Relaxed crystal structures

Ca2ScInS4 (Cmmm), relaxed in r2SCAN+rVV10:
{"group": "Cmmm", "cell": {"a": 8.259, "b": 11.349, "c": 3.88}, "sites": [["Sc", "2a", 0, 0, 0], ["In", "2b", 0.5, 0, 0], ["Ca", "4f", 0.25, 0.25, 0.5], ["S", "4h", 0.213, 0, 0.5], ["S", "4i", 0, 0.231, 0]]}

NaSc2InS4 (P2/m), relaxed in r2SCAN+rVV10:
{"group": "P2/m", "cell": {"a": 6.493, "b": 3.742, "c": 7.332, "beta": 107.22}, "sites": [["In", "1a", 0, 0, 0], ["Na", "1e", 0.5, 0.5, 0], ["Sc", "1g", 0.5, 0, 0.5], ["Sc", "1f", 0, 0.5, 0.5], ["S", "2m", 0.7621, 0, 0.2924], ["S", "2n", 0.2672, 0.5, 0.2973]]}

NaY2InS4 (P2/m), relaxed in r2SCAN+rVV10:
{"group": "P2/m", "cell": {"a": 6.884, "b": 3.969, "c": 7.443, "beta": 108.1}, "sites": [["In", "1a", 0, 0, 0], ["Na", "1e", 0.5, 0.5, 0], ["Y", "1g", 0.5, 0, 0.5], ["Y", "1f", 0, 0.5, 0.5], ["S", "2m", 0.7582, 0, 0.2835], ["S", "2n", 0.2644, 0.5, 0.2888]]}

NaY2InSe4 (C2/m), relaxed in r2SCAN+rVV10:
{"group": "C2/m", "cell": {"a": 14.801, "b": 4.109, "c": 7.146, "beta": 99}, "sites": [["In", "2a", 0, 0, 0], ["Na", "2d", 0, 0.5, 0.5], ["Y", "4i", 0.2546, 0, 0.7505], ["Se", "4i", 0.137, 0, 0.3879], ["Se", "4i", 0.6432, 0, 0.8749]]}

NaY2InSe4 (P2/c), relaxed in r2SCAN+rVV10:
{"group": "P2/c", "cell": {"a": 7.692, "b": 8.243, "c": 7.128, "beta": 107.92}, "sites": [["In", "2e", 0, 0.1245, 0.25], ["Na", "2e", 0, 0.625, 0.25], ["Y", "2f", 0.5, 0.8741, 0.25], ["Y", "2f", 0.5, 0.3765, 0.25], ["Se", "4g", 0.2846, 0.1282, 0.0104], ["Se", "4g", 0.2763, 0.6229, 0.0107]]}

KSc2InSe4 (P63/mmc), relaxed in r2SCAN+rVV10:
{"group": "P6_3/mmc", "cell": {"a": 3.928, "c": 30.307}, "sites": [["K", "2a", 0, 0, 0], ["In", "2c", "1/3", "2/3", 0.25], ["Sc", "4f", "1/3", "2/3", 0.6247], ["Se", "4f", "1/3", "2/3", 0.0753], ["Se", "4e", 0, 0, 0.1748]]}
